Relaxed structures from a DFT study of interstitial H in amorphous In-Ga oxide (In:Ga = 2:1)

They can include metastable forms and reference structures, such as a clean host or a free molecule. Learned potentials proposed many of the starting structures, and made any amorphous part.

A periodic cell (Ga24HIn48O108, charge -1), relaxed in HSE06:
181
Lattice="13.2038 0 0 0 13.2038 0 0 0 13.2038" pbc="T T T"
O 11.972 0.449 0.041
In 4.025 5.556 0.049
O 0.042 5.793 0.037
O 2.909 7.437 0.041
In 2.378 1.528 0.117
O 10.971 3.054 0.073
O 8.466 7.496 0.117
In 7.285 9.107 0.134
In 7.635 5.466 0.292
In 5.459 2.492 0.367
O 8.815 0.638 0.466
O 9.981 5.52 0.498
Ga 4.692 10.877 0.595
O 5.723 4.467 0.751
In 12.407 10.184 0.791
O 2.906 10.379 0.786
Ga 12.247 2.019 1.02
O 8.299 3.547 1.081
In 10.334 7.456 1.117
Ga 1.887 11.892 1.132
In 10.417 12.646 1.088
O 12.191 8.214 1.158
O 3.546 2.683 1.416
Ga 2.837 8.637 1.415
O 6.152 0.953 1.601
In 0.094 6.539 1.936
O 2.655 0.132 2.026
O 6.7 6.541 1.961
O 3.743 5.357 2.14
O 0.497 11.258 2.063
In 10.045 4.204 2.181
O 11.002 10.94 2.223
O 7.311 9.373 2.283
O 5.087 11.211 2.374
O 11.768 0.621 2.493
In 7.992 1.111 2.627
O 11.915 3.155 2.6
O 1.435 8.08 2.562
Ga 5.597 5.252 2.71
O 11.441 5.969 2.667
O 8.834 12.445 2.658
Ga 2.825 3.746 2.78
O 4.059 8.431 2.771
O 9.584 8.236 2.935
In 9.071 10.415 2.938
In 4.773 13.16 2.877
Ga 7.886 7.446 3.038
O 1.396 5.188 3.117
O 1.452 2.501 3.27
O 9.43 2.371 3.414
O 8.814 5.686 3.464
O 6.632 4.008 3.627
In 12.412 12.074 3.576
Ga 2.026 0.849 3.707
In 2.982 6.777 3.685
In 5.569 9.569 3.686
Ga 11.065 1.653 3.893
O 6.303 0.691 4.224
In 0.069 3.861 4.18
O 4.835 6.055 4.283
O 3.828 3.393 4.362
In 0.808 9.056 4.405
In 10.621 6.545 4.525
O 3.535 0.2 4.554
O 7.002 8.057 4.583
O 12.53 10.428 4.746
O 0.798 13.162 4.748
In 5.736 2.61 4.859
Ga 7.999 4.63 4.891
O 9.633 10.427 4.946
O 12.253 7.91 5.029
O 6.647 10.961 4.997
O 11.199 13.183 4.989
O 2.289 10.264 5.243
O 12.023 2.469 5.31
O 12.172 5.232 5.329
O 1.857 7.431 5.31
Ga 11.152 9.349 5.535
Ga 5.645 6.935 5.647
Ga 6.787 12.699 5.634
O 4.801 8.612 5.665
O 9.576 5.093 5.802
O 8.405 0.338 5.94
O 7.568 3.03 5.871
In 7.914 9.471 5.927
O 1.345 4.242 6.033
O 9.699 7.979 6.006
In 2.429 12.258 6.124
O 7.055 5.789 6.178
In 3.366 4.147 6.291
In 9.936 12.162 6.333
In 12.651 0.678 6.444
In 0.342 6.392 6.422
Ga 3.364 9.385 6.477
O 4.974 2.855 6.845
In 11.047 3.94 6.754
O 4.542 5.803 6.96
Ga 8.33 1.86 7.149
O 11.186 10.246 7.165
O 5.942 13.148 7.245
O 8.44 11.048 7.325
O 3.708 11.062 7.287
O 2.931 0.757 7.373
In 8.789 6.593 7.422
O 0.721 12.351 7.459
O 10.098 2.277 7.557
H 12.273 7.233 7.646
Ga 4.642 1.182 7.711
Ga 0.93 3.602 7.816
In 6.157 4.522 7.824
O 7.66 8.457 7.777
O 0.329 1.886 7.877
O 11.247 12.941 7.856
O 12.646 4.615 8.013
O 1.605 6.614 8.087
O 3.099 8.761 8.233
O 10.056 5.097 8.331
O 2.646 3.89 8.401
In 9.669 9.595 8.481
O 7.447 3.072 8.56
In 12.505 11.265 8.559
O 8.286 0.577 8.69
In 3.689 6.504 8.745
In 7.177 11.928 8.819
O 7.427 5.814 8.937
In 1.521 0.505 8.994
Ga 3.871 10.46 9.039
O 5.731 10.395 9.12
In 11.689 6.139 9.179
O 10.013 7.679 9.177
Ga 1.443 8.104 9.174
In 10.354 1.111 9.326
Ga 6.794 8.872 9.414
O 4.877 1.675 9.508
O 0.617 9.72 9.456
O 4.941 4.891 9.659
O 5.297 7.661 9.685
In 8.811 4.447 9.864
O 8.255 10.328 9.902
O 11.121 10.351 9.873
O 3.014 12.34 9.861
In 7.085 1.7 10.077
In 3.536 3.313 10.285
O 0.084 12.371 10.343
O 13.077 7.209 10.369
O 1.781 2.017 10.485
O 2.555 7.186 10.469
O 12.046 1.548 10.599
O 9.181 2.541 10.628
Ga 6.339 6.196 10.566
O 6.506 12.881 10.635
O 7.585 7.852 10.826
O 3.348 9.989 10.784
O 12.988 4.383 10.947
O 10.321 5.783 10.947
O 10.138 12.882 10.862
In 4.439 0.052 11.032
Ga 9.388 7.464 10.999
In 12.309 9.046 11.003
Ga 0.182 2.604 11.227
In 1.636 11.152 11.168
In 9.644 10.865 11.398
O 7.516 4.966 11.472
In 1.222 5.914 11.545
Ga 11.894 13.049 11.512
In 4.128 8.239 11.57
O 2.822 4.579 11.87
O 10.435 8.67 11.939
O 4.048 1.857 12.07
O 5.383 6.637 12.146
O 6.923 1.83 12.174
O 0.459 9.877 12.335
In 11.535 4.889 12.44
In 9.015 2.455 12.686
O 11.21 11.331 12.7
O 1.96 12.702 12.696
In 7.127 12.88 12.766
O 8.111 11.003 12.895
O 5.058 12.416 12.908
O 5.332 9.412 12.957
O 0.554 2.453 13.127

A periodic cell (Ga24In48O108), relaxed in r2SCAN:
180
Lattice="13.2038 0 0 0 13.2038 0 0 0 13.2038" pbc="T T T"
In 4.047 5.536 0.035
O 12.104 0.421 0.086
In 2.369 1.559 0.073
O 0.068 5.733 0.054
O 8.533 7.457 0.067
In 7.31 9.06 0.103
In 5.47 2.487 0.333
In 7.686 5.415 0.313
O 8.847 0.591 0.435
O 9.934 5.441 0.607
Ga 4.705 10.855 0.563
O 2.908 10.379 0.722
O 5.772 4.459 0.762
In 12.434 10.174 0.782
Ga 12.281 2.04 1.003
O 12.228 8.18 1.071
Ga 1.908 11.908 1.091
In 10.466 12.659 1.099
O 8.303 3.374 1.171
In 10.356 7.431 1.172
Ga 2.83 8.638 1.347
O 3.554 2.725 1.354
O 6.172 0.916 1.531
In 0.137 6.537 1.935
O 2.693 0.139 1.991
O 6.77 6.525 1.963
O 0.536 11.259 2.05
O 3.786 5.364 2.12
O 11.017 10.931 2.215
In 10.027 4.165 2.29
O 7.353 9.346 2.27
O 5.116 11.195 2.339
O 11.773 0.655 2.533
In 8.024 1.226 2.532
O 11.967 3.253 2.462
O 1.459 8.095 2.541
Ga 2.834 3.752 2.739
Ga 5.651 5.227 2.698
O 11.467 6.055 2.685
O 4.112 8.421 2.662
O 8.904 12.54 2.722
In 4.806 13.152 2.844
O 9.626 8.24 2.994
In 9.066 10.474 2.951
O 1.429 5.178 3.107
Ga 7.921 7.46 3.051
O 1.464 2.475 3.193
O 9.459 2.401 3.529
O 8.856 5.663 3.515
O 6.689 3.986 3.617
In 3.068 6.79 3.614
In 12.45 12.055 3.563
Ga 2.053 0.836 3.673
In 5.592 9.568 3.656
Ga 11 1.526 3.988
In 0.058 3.802 4.085
O 6.345 0.698 4.172
O 3.85 3.38 4.303
O 4.899 6.034 4.273
In 0.863 9.031 4.421
O 3.57 0.219 4.54
In 10.642 6.567 4.559
O 7.036 8.049 4.594
O 12.508 10.331 4.652
O 0.823 13.154 4.73
In 5.759 2.592 4.841
Ga 8.018 4.636 4.934
O 9.657 10.422 4.96
O 6.697 10.969 4.954
O 11.236 13.116 5.022
O 2.311 10.285 5.227
O 12.039 2.438 5.278
O 12.167 5.175 5.25
O 1.986 7.415 5.261
O 12.379 7.854 5.313
Ga 5.677 6.947 5.642
O 4.827 8.631 5.616
Ga 11.181 9.337 5.574
Ga 6.825 12.714 5.584
O 8.445 0.343 5.918
O 7.578 3.041 5.893
O 9.584 5.135 5.897
In 7.937 9.466 5.934
O 1.374 4.223 5.981
O 9.766 7.981 6.032
In 2.459 12.291 6.11
In 3.409 4.182 6.21
O 7.073 5.798 6.196
In 0.461 6.295 6.251
In 9.947 12.143 6.368
In 12.681 0.7 6.458
Ga 3.402 9.405 6.451
In 11.08 3.93 6.744
O 4.974 2.879 6.826
O 4.547 5.841 6.936
Ga 8.351 1.846 7.141
O 11.218 10.253 7.184
O 5.963 13.173 7.196
O 2.917 0.826 7.349
O 8.455 11.024 7.341
O 3.751 11.091 7.258
O 10.136 2.252 7.517
In 8.873 6.57 7.488
O 0.74 12.392 7.45
Ga 4.651 1.187 7.675
Ga 0.969 3.672 7.801
In 6.189 4.52 7.8
O 7.726 8.433 7.8
O 0.302 1.986 7.9
O 12.722 4.819 7.888
O 11.273 12.957 7.872
O 1.458 6.743 8
O 3.13 8.775 8.203
O 2.659 4.08 8.405
O 10.147 5.005 8.427
In 9.693 9.556 8.511
O 7.468 3.058 8.551
In 12.518 11.3 8.573
O 8.312 0.554 8.669
In 3.651 6.452 8.718
In 7.185 11.913 8.807
In 1.518 0.542 8.996
O 7.47 5.8 8.951
Ga 3.887 10.486 9.015
Ga 1.471 8.185 9.123
O 5.745 10.373 9.079
O 10.132 7.613 9.195
In 10.37 1.108 9.329
Ga 6.806 8.857 9.415
O 4.879 1.67 9.475
In 11.748 5.873 9.461
O 0.634 9.771 9.457
O 4.983 4.882 9.651
O 5.311 7.635 9.662
O 3.017 12.34 9.81
In 8.792 4.405 9.895
O 8.257 10.304 9.921
O 11.125 10.38 9.877
In 7.084 1.671 10.056
In 3.567 3.329 10.271
O 0.106 12.406 10.339
O 1.78 2.088 10.444
O 2.557 7.201 10.394
O 13.077 7.226 10.353
O 12.063 1.563 10.596
O 9.189 2.497 10.606
Ga 6.347 6.174 10.565
O 6.508 12.855 10.622
O 7.599 7.828 10.827
O 3.374 9.996 10.761
O 12.922 4.455 10.879
O 10.155 12.909 10.9
In 4.435 0.041 11.012
In 12.305 9.059 11.003
O 10.275 5.749 11.082
Ga 9.403 7.46 11.05
Ga 0.173 2.66 11.192
In 1.651 11.153 11.151
In 9.648 10.884 11.416
O 7.489 4.904 11.498
In 4.152 8.233 11.524
Ga 11.927 13.063 11.537
In 1.253 5.999 11.583
O 2.815 4.6 11.843
O 10.434 8.711 11.939
O 4.054 1.875 12.023
O 5.4 6.637 12.148
O 6.936 1.814 12.155
O 0.501 9.853 12.327
In 11.53 4.851 12.553
In 9.021 2.412 12.663
O 11.261 11.35 12.684
O 1.981 12.727 12.653
In 7.117 12.858 12.78
O 5.346 9.384 12.932
O 8.119 10.985 12.927
O 5.034 12.409 12.889
O 0.563 2.54 13.074
O 10.986 2.966 13.173
O 2.85 7.407 13.179

A periodic cell (Ga24HIn48O108, charge +1), relaxed in r2SCAN:
181
Lattice="13.2038 0 0 0 13.2038 0 0 0 13.2038" pbc="T T T"
In 2.356 1.48 0.128
In 4.071 5.543 0.056
O 8.301 7.451 0.141
In 7.197 9.118 0.138
O 0.12 5.664 0.178
In 7.594 5.452 0.314
In 5.435 2.466 0.39
O 8.845 0.661 0.499
O 10.116 5.61 0.618
Ga 4.665 10.884 0.566
O 2.877 10.374 0.698
O 5.729 4.43 0.795
Ga 12.228 1.955 0.928
In 10.233 7.654 0.852
In 12.429 10.151 0.906
O 8.334 3.591 1.083
In 10.41 12.578 1.085
O 12.144 8.169 1.247
Ga 1.872 11.861 1.199
Ga 2.853 8.621 1.28
O 3.505 2.684 1.391
O 6.167 0.904 1.585
O 6.625 6.509 2.036
In 0.053 6.558 1.991
O 2.611 0.141 2.06
O 3.744 5.363 2.138
In 10.042 4.208 2.213
O 7.297 9.339 2.292
O 0.61 11.087 2.259
O 11.75 0.544 2.444
O 11.069 10.911 2.355
O 5.052 11.187 2.352
O 11.868 3.023 2.506
O 1.462 8.11 2.456
O 4.118 8.395 2.617
O 8.819 12.373 2.631
In 8.014 1.064 2.659
Ga 2.766 3.756 2.733
Ga 5.577 5.17 2.743
O 9.614 8.183 2.86
In 4.75 13.14 2.88
O 11.691 5.591 2.962
Ga 7.894 7.418 3.007
In 9.092 10.354 2.953
O 1.438 5.258 3.214
O 1.384 2.569 3.292
O 9.417 2.368 3.458
O 8.834 5.677 3.452
O 6.642 3.96 3.643
In 3.018 6.851 3.579
In 12.407 12.086 3.617
In 5.544 9.564 3.692
Ga 2.034 0.936 3.751
Ga 11.081 1.645 3.843
In 13.082 4.008 4.017
In 0.879 9.316 4.142
O 6.333 0.624 4.2
O 3.861 3.277 4.211
O 4.725 5.912 4.423
In 10.631 6.532 4.523
O 3.551 0.253 4.586
O 7.025 8.028 4.585
O 0.814 13.191 4.764
In 5.75 2.519 4.855
Ga 8.027 4.59 4.876
O 12.351 7.955 4.868
O 12.619 10.524 4.923
O 11.183 0.011 4.984
O 2.467 10.332 5.044
O 9.69 10.392 4.962
O 6.666 10.93 4.997
O 1.988 7.699 5.21
O 12.078 2.495 5.261
O 12.229 5.272 5.525
O 4.77 8.58 5.609
Ga 11.24 9.346 5.551
Ga 6.804 12.661 5.633
Ga 5.7 6.949 5.653
O 9.612 5.022 5.776
O 8.417 0.317 5.923
O 7.545 3.01 5.893
In 3.586 4.456 5.901
In 7.951 9.453 5.921
O 9.813 7.941 6.001
O 1.56 4.618 6.144
O 7.115 5.779 6.138
In 0.449 6.628 6.131
In 2.462 12.179 6.112
In 9.964 12.148 6.339
In 12.681 0.672 6.386
Ga 3.149 9.083 6.362
O 4.889 2.927 6.803
In 11.099 3.927 6.781
O 4.681 5.858 7.021
Ga 8.359 1.838 7.121
O 11.217 10.226 7.2
O 5.898 13.125 7.217
O 8.466 11.037 7.33
O 2.966 0.667 7.397
In 8.862 6.562 7.409
O 3.312 10.68 7.426
O 10.139 2.237 7.523
O 0.737 12.406 7.465
Ga 4.654 1.238 7.673
O 0.477 2.024 7.85
Ga 1.115 3.93 7.829
In 6.231 4.492 7.792
O 2.666 8.001 7.837
O 7.71 8.436 7.772
O 11.307 12.956 7.855
O 13.194 7.179 8.035
O 12.629 4.349 8.229
O 10.15 5.111 8.333
H 12.967 2.202 8.498
O 7.505 3.042 8.539
In 9.692 9.58 8.506
In 12.539 11.242 8.572
O 8.302 0.55 8.667
O 2.636 4.371 8.695
In 3.736 6.361 8.809
In 7.203 11.928 8.818
O 7.502 5.792 8.922
In 1.611 0.433 9.034
Ga 1.246 8.07 9.101
O 5.735 10.415 9.067
Ga 3.913 10.669 9.121
O 10.136 7.661 9.156
In 10.322 1.088 9.307
In 11.835 6.032 9.293
Ga 6.794 8.858 9.388
O 4.893 1.707 9.481
O 0.622 9.759 9.554
O 5.088 4.845 9.719
O 5.289 7.667 9.658
In 8.876 4.417 9.853
O 8.243 10.309 9.915
O 11.11 10.375 9.935
O 3.127 12.309 9.899
In 7.108 1.708 10.08
O 2.441 7.112 10.307
O 0.179 12.393 10.333
O 12.18 1.613 10.393
O 1.825 2.043 10.405
In 3.592 3.356 10.351
O 9.194 2.488 10.61
Ga 6.405 6.149 10.563
O 12.999 7.201 10.66
O 3.28 9.873 10.663
O 6.558 12.883 10.651
O 7.607 7.801 10.767
Ga 9.408 7.401 10.895
O 10.252 12.9 10.891
In 4.519 0.115 11.04
O 13.025 4.462 10.975
O 10.313 5.722 10.974
In 12.264 9.07 11.095
Ga 0.253 2.696 11.187
In 1.642 11.079 11.229
In 9.603 10.914 11.419
Ga 12.018 13.187 11.408
O 7.562 4.91 11.487
In 4.126 8.179 11.474
In 1.267 5.989 11.688
O 2.838 4.58 11.921
O 10.366 8.565 11.994
O 4.03 1.874 12.069
O 5.423 6.627 12.137
O 6.912 1.839 12.189
O 0.443 9.871 12.437
In 11.574 4.909 12.499
In 9.001 2.475 12.68
O 1.896 12.659 12.743
O 5.251 9.411 12.89
O 8.041 11.007 12.899
O 11.059 11.13 12.865
O 5.016 12.446 12.919
In 7.11 12.907 12.858
O 0.549 2.431 13.066
O 10.995 3.001 13.15
O 2.853 7.394 13.114
O 12.044 0.337 13.188

A periodic cell (Ga24HIn48O108, charge +1), relaxed in HSE06:
181
Lattice="13.2038 0 0 0 13.2038 0 0 0 13.2038" pbc="T T T"
In 2.35 1.478 0.134
In 4.068 5.558 0.066
O 0.126 5.698 0.146
O 8.295 7.471 0.156
In 7.207 9.147 0.175
In 7.554 5.486 0.29
In 5.415 2.468 0.396
O 8.822 0.667 0.491
O 10.188 5.636 0.618
Ga 4.67 10.895 0.575
O 2.887 10.383 0.727
O 5.718 4.43 0.793
In 10.239 7.666 0.834
Ga 12.197 1.948 0.899
In 12.412 10.162 0.905
O 8.356 3.667 1.038
In 10.387 12.578 1.086
Ga 1.87 11.87 1.19
O 12.14 8.186 1.26
Ga 2.859 8.632 1.308
O 3.474 2.707 1.372
O 6.134 0.942 1.628
In 0.048 6.561 1.966
O 2.61 0.147 2.057
O 3.753 5.371 2.145
O 6.64 6.505 2.05
In 10.038 4.234 2.194
O 0.582 11.126 2.217
O 7.299 9.359 2.311
O 11.733 0.539 2.43
O 11.058 10.926 2.359
O 5.051 11.194 2.365
O 11.842 3.023 2.475
O 1.457 8.103 2.471
O 8.789 12.345 2.599
In 7.993 1.019 2.663
Ga 2.765 3.752 2.742
Ga 5.577 5.176 2.748
O 4.106 8.406 2.656
O 9.608 8.193 2.831
In 4.742 13.134 2.904
O 11.714 5.593 2.972
Ga 7.909 7.415 3.017
In 9.109 10.344 2.964
O 1.436 5.234 3.19
O 1.394 2.561 3.328
O 9.398 2.334 3.402
O 8.862 5.68 3.466
In 3.01 6.84 3.577
In 12.401 12.076 3.607
O 6.647 3.989 3.662
In 5.557 9.563 3.696
Ga 2.014 0.911 3.753
Ga 11.058 1.631 3.823
In 13.064 3.989 3.978
O 6.315 0.622 4.227
O 3.89 3.28 4.203
In 0.862 9.257 4.191
O 4.715 5.918 4.433
In 10.657 6.507 4.543
O 3.516 0.205 4.583
O 7.029 8.032 4.588
O 0.792 13.175 4.764
In 5.78 2.534 4.855
Ga 8.035 4.605 4.889
O 12.348 7.926 4.918
O 12.587 10.483 4.87
O 9.67 10.38 4.974
O 6.649 10.927 5.025
O 11.175 13.196 4.974
O 2.409 10.302 5.107
O 12.051 2.478 5.236
O 1.984 7.653 5.211
O 12.257 5.228 5.517
O 4.778 8.58 5.622
Ga 11.225 9.329 5.562
Ga 5.699 6.947 5.656
Ga 6.796 12.659 5.656
O 9.626 5.024 5.784
O 8.411 0.307 5.943
O 7.571 3.006 5.88
In 3.611 4.457 5.884
In 7.939 9.46 5.93
O 9.813 7.925 5.991
O 7.116 5.781 6.146
In 0.461 6.584 6.139
In 2.455 12.163 6.131
O 1.607 4.623 6.181
In 9.961 12.145 6.337
In 12.672 0.668 6.37
Ga 3.166 9.083 6.389
O 4.902 2.925 6.794
In 11.103 3.921 6.784
O 4.683 5.846 7.032
Ga 8.359 1.841 7.126
O 11.22 10.228 7.2
O 5.904 13.131 7.239
O 8.473 11.039 7.337
O 2.981 0.649 7.407
In 8.866 6.566 7.41
O 3.342 10.684 7.442
O 10.133 2.249 7.539
O 0.732 12.412 7.469
Ga 4.66 1.244 7.682
O 0.479 2.024 7.832
Ga 1.126 3.926 7.843
In 6.226 4.501 7.809
O 2.677 7.997 7.846
O 7.719 8.442 7.769
O 11.306 12.959 7.838
O 0.008 7.165 8.027
O 12.636 4.357 8.215
O 10.152 5.114 8.33
H 12.974 2.193 8.481
O 7.489 3.038 8.533
In 9.702 9.587 8.506
In 12.538 11.248 8.572
O 8.3 0.556 8.68
O 2.613 4.391 8.752
In 3.74 6.362 8.82
In 7.217 11.93 8.828
O 7.512 5.785 8.912
In 1.623 0.429 9.026
O 10.142 7.665 9.133
Ga 1.25 8.065 9.099
O 5.754 10.422 9.09
Ga 3.932 10.679 9.14
In 10.313 1.088 9.303
In 11.836 6.037 9.269
Ga 6.805 8.858 9.387
O 4.887 1.723 9.489
O 0.623 9.755 9.545
O 5.09 4.854 9.718
O 5.293 7.674 9.672
In 8.88 4.42 9.848
O 8.266 10.316 9.908
O 11.124 10.364 9.935
O 3.141 12.316 9.912
In 7.104 1.719 10.081
O 2.449 7.121 10.314
O 0.189 12.397 10.325
O 12.177 1.613 10.376
O 1.823 2.041 10.386
In 3.588 3.364 10.359
O 9.173 2.493 10.614
Ga 6.409 6.161 10.557
O 13.007 7.195 10.634
O 6.55 12.904 10.641
O 7.628 7.793 10.742
O 3.286 9.882 10.677
Ga 9.425 7.395 10.87
O 10.271 12.883 10.86
In 4.518 0.13 11.048
O 13.038 4.448 10.977
O 10.328 5.717 10.953
In 12.275 9.056 11.082
Ga 0.255 2.683 11.175
In 1.64 11.081 11.222
In 9.613 10.914 11.409
Ga 12.022 13.2 11.387
O 7.572 4.937 11.475
In 4.137 8.191 11.491
In 1.271 5.969 11.655
O 2.855 4.598 11.922
O 10.388 8.537 11.976
O 4.018 1.872 12.077
O 5.423 6.624 12.138
O 6.895 1.844 12.193
O 0.406 9.914 12.419
In 11.585 4.91 12.481
In 8.986 2.488 12.684
O 1.914 12.66 12.736
In 7.115 12.91 12.825
O 5.267 9.419 12.912
O 8.024 11.014 12.858
O 10.991 11.102 12.907
O 5.041 12.445 12.915
O 0.538 2.394 13.05
O 10.99 3.003 13.107
O 2.888 7.419 13.136
O 12.005 0.329 13.167

A periodic cell (Ga24HIn48O108, charge +1), relaxed in r2SCAN:
181
Lattice="13.2038 0 0 0 13.2038 0 0 0 13.2038" pbc="T T T"
O 12.059 0.287 0.019
In 2.342 1.514 0.07
In 4.071 5.546 0.059
O 0.071 5.726 0.101
O 8.321 7.47 0.097
In 7.195 9.124 0.187
In 7.623 5.45 0.316
In 5.438 2.476 0.375
O 8.837 0.636 0.514
O 10.058 5.591 0.603
Ga 4.664 10.889 0.575
O 2.879 10.389 0.729
O 5.746 4.441 0.789
Ga 12.23 1.93 0.93
In 10.246 7.635 0.867
In 12.435 10.174 0.941
O 8.325 3.559 1.088
In 10.407 12.568 1.129
Ga 1.878 11.891 1.204
O 3.486 2.733 1.317
O 12.149 8.186 1.252
Ga 2.864 8.633 1.304
O 6.157 0.914 1.58
O 6.66 6.516 2.034
In 0.069 6.564 1.956
O 2.634 0.168 2.054
O 3.772 5.373 2.143
In 10.035 4.196 2.214
O 7.319 9.343 2.329
O 0.611 11.132 2.262
O 11.088 10.921 2.414
O 5.083 11.185 2.359
O 11.748 0.552 2.461
O 11.879 3.03 2.487
O 1.464 8.109 2.47
In 8.015 1.075 2.64
Ga 2.785 3.748 2.707
Ga 5.598 5.178 2.739
O 4.121 8.395 2.651
O 8.828 12.381 2.687
O 11.669 5.623 2.877
O 9.623 8.185 2.877
In 4.742 13.138 2.873
Ga 7.899 7.428 3.04
In 9.118 10.359 2.992
O 1.445 5.24 3.131
O 1.415 2.555 3.287
O 9.419 2.375 3.458
O 8.853 5.68 3.475
O 6.675 3.983 3.646
In 3.011 6.837 3.589
In 5.542 9.564 3.723
In 12.442 12.109 3.659
Ga 2.051 0.922 3.772
Ga 11.087 1.663 3.849
In 13.114 3.995 3.968
O 6.328 0.622 4.189
O 3.904 3.249 4.166
In 0.834 9.25 4.189
O 4.732 5.904 4.429
In 10.654 6.548 4.492
O 3.551 0.189 4.593
O 7.006 8.037 4.604
O 0.818 0 4.785
In 5.795 2.528 4.841
Ga 8.053 4.615 4.898
O 12.342 7.945 4.877
O 11.214 0.064 5.011
O 9.739 10.426 5.018
O 12.621 10.536 4.96
O 6.694 10.917 5.028
O 2.428 10.268 5.075
O 12.073 2.546 5.24
O 1.945 7.616 5.231
O 12.229 5.275 5.408
Ga 11.256 9.343 5.565
Ga 6.78 12.667 5.623
Ga 5.69 6.941 5.675
O 4.734 8.551 5.655
O 9.632 5.06 5.83
O 8.379 0.359 5.907
O 7.575 3.036 5.898
In 3.617 4.428 5.865
In 7.987 9.438 5.944
O 9.783 7.943 5.984
O 1.604 4.564 6.091
O 7.117 5.785 6.147
In 2.424 12.125 6.132
In 0.461 6.489 6.243
In 9.926 12.241 6.291
In 12.701 0.771 6.443
Ga 3.083 8.999 6.385
O 4.912 2.899 6.784
In 11.18 3.957 6.772
O 4.679 5.83 7.029
Ga 8.393 1.871 7.127
O 5.913 13.087 7.228
O 3.003 0.587 7.396
In 8.892 6.54 7.416
O 11.454 9.841 7.351
O 8.577 11.023 7.356
O 10.196 2.237 7.497
O 3.218 10.568 7.477
O 0.714 12.414 7.472
Ga 4.666 1.208 7.661
H 12.409 8.426 7.707
O 0.5 2.069 7.779
Ga 1.135 3.789 7.789
In 6.241 4.482 7.786
O 2.497 7.825 7.809
O 7.725 8.434 7.786
O 11.269 12.879 7.837
O 12.956 7.62 7.91
O 12.889 4.901 7.951
O 10.22 5.025 8.374
O 7.522 3.033 8.535
In 9.717 9.556 8.538
In 12.539 11.257 8.59
O 8.335 0.548 8.65
O 2.625 4.336 8.706
In 3.715 6.304 8.819
In 7.235 11.918 8.809
O 7.532 5.771 8.912
In 1.542 0.543 8.969
O 5.734 10.426 9.043
Ga 3.908 10.694 9.134
O 10.115 7.606 9.174
Ga 1.25 8.122 9.193
In 10.362 1.085 9.296
In 11.793 6.035 9.359
Ga 6.777 8.854 9.376
O 4.91 1.698 9.462
O 5.27 7.662 9.634
O 0.643 9.81 9.607
O 5.107 4.83 9.718
In 8.873 4.394 9.865
O 8.241 10.295 9.923
O 3.097 12.329 9.88
O 11.104 10.377 9.973
In 7.12 1.686 10.068
In 3.602 3.338 10.344
O 2.476 7.117 10.338
O 0.15 12.429 10.334
O 1.821 2.04 10.45
O 12.101 1.626 10.486
O 13.095 7.255 10.514
O 9.189 2.468 10.61
Ga 6.402 6.148 10.556
O 6.562 12.872 10.636
O 7.587 7.789 10.748
O 3.287 9.888 10.681
O 12.972 4.475 10.903
Ga 9.375 7.383 10.935
O 10.236 12.901 10.907
In 4.511 0.106 11.015
O 10.308 5.71 11.001
Ga 0.223 2.699 11.145
In 12.272 9.09 11.139
In 1.64 11.133 11.217
In 9.581 10.936 11.43
Ga 12.002 13.194 11.434
O 7.569 4.921 11.487
In 4.135 8.189 11.485
In 1.273 5.955 11.648
O 2.839 4.573 11.917
O 4.051 1.875 12.043
O 10.417 8.498 11.995
O 5.414 6.623 12.123
O 6.914 1.826 12.181
In 11.546 4.865 12.514
O 0.439 9.922 12.453
In 8.992 2.444 12.681
O 1.905 12.682 12.744
O 5.249 9.398 12.927
O 8.012 11.007 12.902
O 10.983 11.073 12.932
O 5.007 12.44 12.905
In 7.093 12.904 12.854
O 0.518 2.455 13.041
O 2.861 7.402 13.14
O 10.977 2.972 13.165
